Relaxed structures: P-6m2 WN(0001) on I-42m Zr3GeO8(101)

8 cells of WN(0001) on 2 of Zr3GeO8(101), with [10-10] along [010]; the film is strained by +1.9% and +1.7% in the plane and −1.1% along its normal. The learned potential PET-MAD placed the film on the substrate, for up to three pairs of terminations. DFT then relaxed up to 6 Å on each side of the interface, with the rest of the substrate held and the rest of the film rigid, and the same atoms of each slab alone.

The interface (8 Ge, 32 N, 64 O, 32 W and 24 Zr atoms), relaxed in r2SCAN+rVV10:
160
Lattice="5.0088 0 0 0 11.5923 0 0 0 43.2" pbc="T T F"
O 1.464 1.524 7.002
O 3.969 7.32 7.002
O 0.948 4.842 7.335
O 3.452 10.638 7.335
Zr 0.29 3.009 7.665
Zr 2.795 8.805 7.665
O 3.689 4.409 8.338
O 1.185 10.205 8.338
Zr 2.461 0.457 8.368
Zr 4.965 6.253 8.368
O 4.074 1.756 8.831
O 1.57 7.552 8.831
O 1.435 2.845 9.293
O 3.939 8.641 9.293
Ge 2.606 4.138 9.692
Ge 0.102 9.935 9.692
O 1.478 5.363 10.248
O 3.982 11.159 10.248
O 1.526 0.383 10.259
O 4.031 6.179 10.259
Zr 4.998 1.646 10.77
Zr 2.494 7.442 10.77
O 3.621 3.606 11.022
O 1.116 9.402 11.022
O 0.963 3.163 11.799
O 3.467 8.959 11.799
Zr 0.015 5.104 11.926
Zr 2.519 10.9 11.926
O 3.488 1.228 12.078
O 0.983 7.024 12.078
O 1.069 0.769 12.803
O 3.573 6.565 12.803
Zr 2.504 2.743 13.042
Zr 0 8.539 13.042
O 4.023 4.027 13.52
O 1.519 9.823 13.52
O 1.435 4.875 13.612
O 3.94 10.671 13.612
Ge 0 0.386 14.172
Ge 2.504 6.182 14.172
O 3.94 1.693 14.731
O 1.435 7.489 14.731
O 1.519 2.541 14.823
O 4.023 8.337 14.823
Zr 0 3.825 15.301
Zr 2.504 9.621 15.301
O 1.069 0.003 15.541
O 3.573 5.799 15.541
O 0.986 5.339 16.26
O 3.49 11.135 16.26
Zr 2.504 1.468 16.43
Zr 0 7.264 16.43
O 3.49 3.392 16.601
O 0.986 9.188 16.601
O 1.069 2.933 17.32
O 3.573 8.729 17.32
Zr 2.504 4.907 17.559
Zr 0 10.703 17.559
O 1.519 0.395 18.037
O 4.023 6.191 18.037
O 3.94 1.243 18.13
O 1.435 7.039 18.13
Ge 0 2.55 18.689
Ge 2.504 8.346 18.689
O 1.416 9.631 19.227
O 3.957 3.865 19.271
O 3.982 10.475 19.298
O 1.535 4.745 19.385
Zr 2.512 0.198 19.81
Zr 4.985 6.026 19.846
O 1.077 2.167 20.036
O 3.593 7.925 20.017
O 1.001 7.532 20.796
O 3.437 1.723 20.857
Zr 4.962 9.408 20.912
Zr 2.526 3.701 20.963
O 0.911 11.325 20.978
O 3.529 5.582 21.232
O 3.537 10.785 21.773
O 1.105 5.232 21.927
Zr 0.087 1.25 22.019
Zr 2.43 7.061 22.167
O 1.333 2.813 22.485
O 3.95 8.32 22.516
O 1.32 9.25 22.729
O 3.936 3.423 22.8
Ge 2.48 10.533 23.174
O 1.67 0.482 23.319
Ge 0.295 4.463 23.324
O 4.191 0.851 23.819
Zr 0.146 7.853 24.122
Zr 2.582 2.28 24.164
O 4.509 5.815 24.247
O 2.062 7.15 24.259
O 1.691 4.23 24.441
O 3.204 10.154 24.778
W 4.44 0.374 25.657
W 1.842 4.282 26.433
W 4.433 5.792 26.373
W 2.042 7.233 26.36
W 4.433 8.867 26.491
W 1.95 10.216 26.538
W 4.312 2.804 26.626
W 1.796 1.316 26.67
N 2.734 5.771 27.821
N 0.243 7.218 27.802
N 0.243 4.386 27.926
N 2.739 8.628 27.93
N 2.65 2.931 27.956
N 0.176 1.379 28.08
N 0.291 10.116 28.063
N 2.708 11.523 28.122
W 4.388 2.886 29.31
W 1.879 4.35 29.329
W 4.411 5.811 29.283
W 1.887 7.191 29.281
W 4.44 8.635 29.307
W 4.401 11.54 29.328
W 1.866 1.401 29.371
W 1.895 10.08 29.368
N 2.731 2.868 30.747
N 0.21 4.318 30.75
N 2.738 5.766 30.728
N 0.226 7.21 30.739
N 2.736 8.633 30.748
N 0.209 1.437 30.774
N 0.225 10.087 30.766
N 2.718 11.553 30.784
W 1.891 1.413 32.163
W 4.396 2.862 32.163
W 1.891 4.311 32.163
W 4.396 5.76 32.163
W 1.891 7.209 32.163
W 4.396 8.658 32.163
W 1.891 10.107 32.163
W 4.396 11.556 32.163
N 0.22 1.412 33.507
N 2.724 2.861 33.507
N 0.22 4.311 33.507
N 2.724 5.76 33.507
N 0.22 7.209 33.507
N 2.724 8.658 33.507
N 0.22 10.107 33.507
N 2.724 11.556 33.507
W 1.887 1.413 35.057
W 4.392 2.862 35.057
W 1.887 4.311 35.057
W 4.392 5.761 35.057
W 1.887 7.21 35.057
W 4.392 8.659 35.057
W 1.887 10.108 35.057
W 4.392 11.557 35.057
N 0.216 1.416 36.161
N 2.721 2.865 36.161
N 0.216 4.314 36.161
N 2.721 5.763 36.161
N 0.216 7.212 36.161
N 2.721 8.662 36.161
N 0.216 10.111 36.161
N 2.721 11.56 36.161

The strained slab of P-6m2 WN(0001) alone (32 N and 32 W atoms), relaxed in r2SCAN+rVV10:
64
Lattice="5.0088 0 0 0 11.5923 0 0 0 23.04" pbc="T T F"
W 1.853 1.447 6.717
W 4.357 2.897 6.716
W 1.853 4.345 6.716
W 4.358 5.795 6.716
W 1.853 7.243 6.716
W 4.357 8.693 6.716
W 1.853 10.141 6.716
W 4.357 11.591 6.717
N 2.68 -0.001 8.1
N 0.175 1.448 8.1
N 2.68 2.897 8.1
N 0.175 4.346 8.1
N 2.68 5.795 8.1
N 0.175 7.244 8.1
N 2.679 8.693 8.1
N 0.175 10.142 8.1
W 1.856 1.448 9.486
W 4.361 2.896 9.486
W 1.856 4.346 9.486
W 4.361 5.794 9.486
W 1.856 7.244 9.486
W 4.36 8.693 9.486
W 1.856 10.142 9.486
W 4.361 11.591 9.486
N 2.68 -0.001 10.928
N 0.175 1.448 10.928
N 2.679 2.897 10.928
N 0.175 4.346 10.928
N 2.679 5.795 10.928
N 0.175 7.244 10.928
N 2.679 8.693 10.928
N 0.175 10.142 10.928
W 1.854 1.447 12.333
W 4.358 2.896 12.333
W 1.854 4.345 12.333
W 4.358 5.794 12.333
W 1.854 7.243 12.333
W 4.358 8.692 12.333
W 1.854 10.141 12.333
W 4.358 11.59 12.333
N 0.182 1.447 13.677
N 2.687 2.896 13.677
N 0.182 4.345 13.677
N 2.687 5.794 13.677
N 0.182 7.243 13.677
N 2.687 8.692 13.677
N 0.182 10.141 13.677
N 2.687 11.59 13.677
W 1.85 1.448 15.227
W 4.354 2.897 15.227
W 1.85 4.346 15.227
W 4.354 5.795 15.227
W 1.85 7.244 15.227
W 4.354 8.693 15.227
W 1.85 10.142 15.227
W 4.354 11.591 15.227
N 2.683 0.002 16.331
N 0.179 1.451 16.331
N 2.683 2.9 16.331
N 0.179 4.349 16.331
N 2.683 5.798 16.331
N 0.179 7.247 16.331
N 2.683 8.696 16.331
N 0.179 10.145 16.331

The interface (8 Ge, 32 N, 64 O, 32 W and 24 Zr atoms), relaxed in r2SCAN+rVV10:
160
Lattice="5.0088 0 0 0 11.5923 0 0 0 43.2" pbc="T T F"
O 3.509 4.927 7.038
O 1.005 10.723 7.038
Zr 2.336 0.657 7.625
O 4.05 1.69 7.595
Zr 4.84 6.453 7.625
O 1.545 7.486 7.595
O 1.604 2.637 7.809
O 4.109 8.433 7.809
Ge 2.518 4.108 8.242
Ge 0.013 9.904 8.242
O 1.154 5.179 8.756
O 3.659 10.975 8.756
O 1.376 0.505 9.313
O 3.88 6.301 9.313
Zr 4.896 1.923 9.376
Zr 2.392 7.719 9.376
O 3.584 3.72 9.647
O 1.079 9.516 9.647
O 0.989 3.226 10.536
O 3.494 9.022 10.536
O 3.561 1.243 10.78
Zr 4.998 5.121 10.758
O 1.056 7.04 10.78
Zr 2.494 10.917 10.758
O 1.225 0.784 11.767
Zr 2.47 2.7 11.845
O 3.729 6.58 11.767
Zr 4.975 8.496 11.845
O 4.023 4.027 12.322
O 1.519 9.823 12.322
O 1.435 4.875 12.414
O 3.94 10.671 12.414
Ge 0 0.386 12.973
Ge 2.504 6.182 12.973
O 3.94 1.693 13.533
O 1.435 7.489 13.533
O 1.519 2.541 13.625
O 4.023 8.337 13.625
Zr 0 3.825 14.103
Zr 2.504 9.621 14.103
O 1.069 0.003 14.342
O 3.573 5.799 14.342
O 0.986 5.339 15.061
O 3.49 11.135 15.061
Zr 2.504 1.468 15.232
Zr 0 7.264 15.232
O 3.49 3.392 15.403
O 0.986 9.188 15.403
O 1.069 2.933 16.122
O 3.573 8.729 16.122
Zr 2.504 4.907 16.361
Zr 0 10.703 16.361
O 1.519 0.395 16.839
O 4.023 6.191 16.839
O 3.94 1.243 16.931
O 1.435 7.039 16.931
Ge 0 2.55 17.491
Ge 2.504 8.346 17.491
O 3.94 3.857 18.05
O 1.435 9.653 18.05
O 1.519 4.705 18.142
O 4.023 10.501 18.142
Zr 2.504 0.193 18.62
Zr 0 5.989 18.62
O 1.069 2.167 18.859
O 3.573 7.963 18.859
O 3.489 1.711 19.573
O 1.016 7.505 19.58
Zr 5 9.41 19.737
Zr 2.513 3.634 19.76
O 0.962 11.337 19.888
O 3.507 5.571 19.953
O 3.538 10.839 20.577
O 1.097 5.139 20.667
Zr 0 1.265 20.855
Zr 2.496 7.071 20.922
O 1.507 2.537 21.311
O 4.079 8.256 21.356
O 3.921 3.43 21.471
O 1.413 9.195 21.522
Ge 0.035 4.672 22.007
Ge 2.526 10.503 21.987
O 1.429 0.206 22.47
O 3.927 1.054 22.594
O 4.072 5.991 22.696
O 1.648 6.964 22.844
Zr 2.386 2.286 23.173
O 1.2 4.196 23.237
Zr 0.084 8.271 23.18
O 3.672 9.99 23.217
Zr 2.541 5.466 24.132
Zr 4.903 11.523 24.101
O 3.511 3.577 24.294
O 0.974 9.795 24.344
O 0.894 1.774 24.415
O 4.406 7.657 25.084
W 3.507 3.35 26.312
W 1.017 1.768 26.37
W 1.175 10.255 26.387
W 1.085 7.475 26.529
W 3.556 0.374 26.589
W 3.64 6.255 26.593
W 3.558 8.98 26.562
W 1.074 4.68 26.652
N 2.672 1.93 27.835
N 0.306 0.345 27.884
N 0.163 3.155 27.884
N 2.843 4.695 27.893
N 2.716 10.458 27.923
N 0.25 6.192 28.034
N 2.716 7.613 27.986
N 0.254 9.101 27.985
W 3.573 0.375 29.253
W 1.055 1.805 29.302
W 3.569 3.246 29.284
W 1.085 4.675 29.266
W 3.568 6.154 29.346
W 1.056 7.649 29.327
W 3.572 9.074 29.332
W 1.068 10.532 29.308
N 0.211 0.381 30.725
N 2.747 1.798 30.71
N 0.248 3.282 30.734
N 2.723 4.714 30.729
N 2.729 7.62 30.743
N 2.755 10.536 30.734
N 0.245 6.152 30.756
N 0.23 9.073 30.767
W 3.564 0.37 32.147
W 1.06 1.819 32.147
W 3.564 3.268 32.147
W 1.06 4.717 32.147
W 3.564 6.166 32.147
W 1.06 7.615 32.147
W 3.564 9.064 32.147
W 1.06 10.513 32.147
N 0.227 0.369 33.491
N 2.732 1.818 33.491
N 0.227 3.267 33.491
N 2.732 4.716 33.491
N 0.227 6.165 33.491
N 2.732 7.614 33.491
N 0.227 9.063 33.491
N 2.732 10.512 33.491
W 3.569 0.37 35.041
W 1.064 1.819 35.041
W 3.569 3.268 35.041
W 1.064 4.717 35.041
W 3.569 6.166 35.041
W 1.064 7.616 35.041
W 3.569 9.065 35.041
W 1.064 10.514 35.041
N 0.23 0.373 36.146
N 2.735 1.822 36.146
N 0.23 3.271 36.146
N 2.735 4.72 36.146
N 0.23 6.169 36.146
N 2.735 7.618 36.146
N 0.23 9.067 36.146
N 2.735 10.516 36.146

The interface (8 Ge, 32 N, 64 O, 32 W and 24 Zr atoms), relaxed in r2SCAN+rVV10:
160
Lattice="5.0088 0 0 0 11.5923 0 0 0 43.2" pbc="T T F"
O 1.061 2.664 6.924
O 3.565 8.46 6.924
Ge 2.06 3.693 7.862
Ge 4.564 9.489 7.862
O 1.581 5.371 8.047
O 4.086 11.168 8.047
O 1.59 0.328 8.13
O 4.095 6.124 8.13
Zr 0.092 1.469 8.464
O 3.669 3.428 8.484
Zr 2.596 7.265 8.464
O 1.165 9.224 8.484
O 1.115 3.191 9.433
O 3.619 8.987 9.433
Zr 4.99 5.171 9.593
Zr 2.485 10.967 9.593
O 3.522 1.213 9.89
O 1.017 7.009 9.89
O 1.047 0.801 10.566
O 3.552 6.597 10.566
Zr 2.562 2.693 10.863
Zr 0.058 8.489 10.863
O 4.063 4.005 11.208
O 1.558 9.801 11.208
O 1.45 4.852 11.408
O 3.954 10.649 11.408
Ge 4.995 0.372 11.926
Ge 2.491 6.168 11.926
O 3.94 1.693 12.491
O 1.435 7.489 12.491
O 1.519 2.541 12.584
O 4.023 8.337 12.584
Zr 0 3.825 13.061
Zr 2.504 9.621 13.061
O 1.069 0.003 13.301
O 3.573 5.799 13.301
O 0.986 5.339 14.02
O 3.49 11.135 14.02
Zr 2.504 1.468 14.191
Zr 0 7.264 14.191
O 3.49 3.392 14.361
O 0.986 9.188 14.361
O 1.069 2.933 15.08
O 3.573 8.729 15.08
Zr 2.504 4.907 15.32
Zr 0 10.703 15.32
O 1.519 0.395 15.797
O 4.023 6.191 15.797
O 3.94 1.243 15.89
O 1.435 7.039 15.89
Ge 0 2.55 16.449
Ge 2.504 8.346 16.449
O 3.94 3.857 17.008
O 1.435 9.653 17.008
O 1.519 4.705 17.101
O 4.023 10.501 17.101
Zr 2.504 0.193 17.578
Zr 0 5.989 17.578
O 1.069 2.167 17.818
O 3.573 7.963 17.818
O 3.49 1.707 18.537
O 0.986 7.503 18.537
Zr 2.504 3.632 18.708
Zr 0 9.428 18.708
O 3.49 5.556 18.878
O 0.986 11.353 18.878
O 1.068 5.08 19.596
O 3.576 10.93 19.612
Zr 2.511 7.075 19.829
Zr 4.998 1.253 19.874
O 1.502 2.567 20.328
O 4.031 8.35 20.285
O 3.942 3.396 20.405
O 1.417 9.219 20.431
Ge 4.988 4.724 20.942
Ge 2.478 10.541 20.958
O 1.395 0.238 21.493
O 3.908 6.016 21.463
O 1.482 6.861 21.569
O 4.019 1.132 21.757
Zr 2.469 2.387 22.101
Zr 4.997 8.21 22.083
O 3.577 10.082 22.252
O 1.015 4.323 22.358
O 3.434 3.97 23.053
Zr 2.511 5.825 23.173
O 0.864 9.764 23.202
O 3.487 7.653 23.305
Zr 4.906 0.074 23.368
O 1.162 1.815 23.493
O 0.981 7.098 23.98
Zr 0.044 3.427 24.202
Zr 2.466 9.123 24.279
O 3.799 1.803 24.465
O 3.556 10.793 24.622
O 1.804 4.763 25.105
W 0.625 6.733 25.793
W 3.633 1.995 26.462
W 3.528 4.987 26.586
W 3.603 10.812 26.607
W 1.124 3.607 26.748
W 1.119 0.67 26.782
W 3.59 7.89 26.787
W 1.078 9.302 26.794
N 4.368 3.502 27.927
N 4.345 0.691 28.06
N 1.96 2.163 28.116
N 4.463 6.408 28.145
N 2.004 10.789 28.09
N 1.948 5.043 28.216
N 1.898 7.91 28.246
N 4.368 9.431 28.152
W 1.11 0.691 29.427
W 3.622 2.162 29.441
W 1.127 3.59 29.487
W 3.619 5.033 29.464
W 1.103 6.467 29.453
W 3.596 7.92 29.483
W 1.092 9.37 29.492
W 3.601 10.865 29.507
N 4.467 0.707 30.898
N 1.933 2.13 30.928
N 4.446 3.595 30.873
N 1.941 5.012 30.934
N 4.434 6.478 30.898
N 1.952 7.944 30.936
N 4.444 9.373 30.91
N 1.92 10.84 30.898
W 1.116 0.688 32.315
W 3.62 2.137 32.315
W 1.116 3.586 32.315
W 3.62 5.035 32.315
W 1.116 6.484 32.315
W 3.62 7.934 32.315
W 1.116 9.383 32.315
W 3.62 10.832 32.315
N 4.453 0.688 33.659
N 1.949 2.137 33.659
N 4.453 3.586 33.659
N 1.949 5.035 33.659
N 4.453 6.484 33.659
N 1.949 7.933 33.659
N 4.453 9.382 33.659
N 1.949 10.831 33.659
W 1.112 0.689 35.209
W 3.616 2.138 35.209
W 1.112 3.587 35.209
W 3.616 5.036 35.209
W 1.112 6.485 35.209
W 3.616 7.934 35.209
W 1.112 9.383 35.209
W 3.616 10.832 35.209
N 4.45 0.692 36.313
N 1.945 2.141 36.313
N 4.45 3.59 36.313
N 1.945 5.039 36.313
N 4.45 6.488 36.313
N 1.945 7.937 36.313
N 4.45 9.386 36.313
N 1.945 10.835 36.313
